Relaxed surfaces of FePt (P4/mmm)

Miller indices refer to the conventional cell with roughly a = 2.7 Å, c = 3.7 Å. A slab's termination, or an adsorbate's site, needn't be the most stable one. Unless it was free, the lattice is the bulk crystal's, which may come from another functional.

A (101) slab with F added as an adsorbate (FFe8Pt8, net moment 28.8 μB), relaxed in RPBE with the first 8 atoms held:
17
Lattice="2.7537 4.6867 0 -2.7537 4.6867 0 0 0 20.9048" pbc="T T F"
Fe 0 3.168 5.861
Pt -1.377 5.559 5.91
Pt 1.377 5.559 5.91
Fe 0 7.854 5.861
Fe 0 1.399 8.13
Pt -1.377 3.743 8.058
Pt 1.377 3.743 8.058
Fe 0 6.086 8.13
Fe -0.003 4.587 10.161
Fe 0.003 9.274 10.161
Pt -1.377 6.913 10.464
Pt 1.377 6.903 10.463
Pt 1.377 4.526 12.337
Pt -1.377 4.678 12.341
Fe -0.015 2.267 12.804
Fe 0.015 6.953 12.804
F 1.377 6.928 14.292
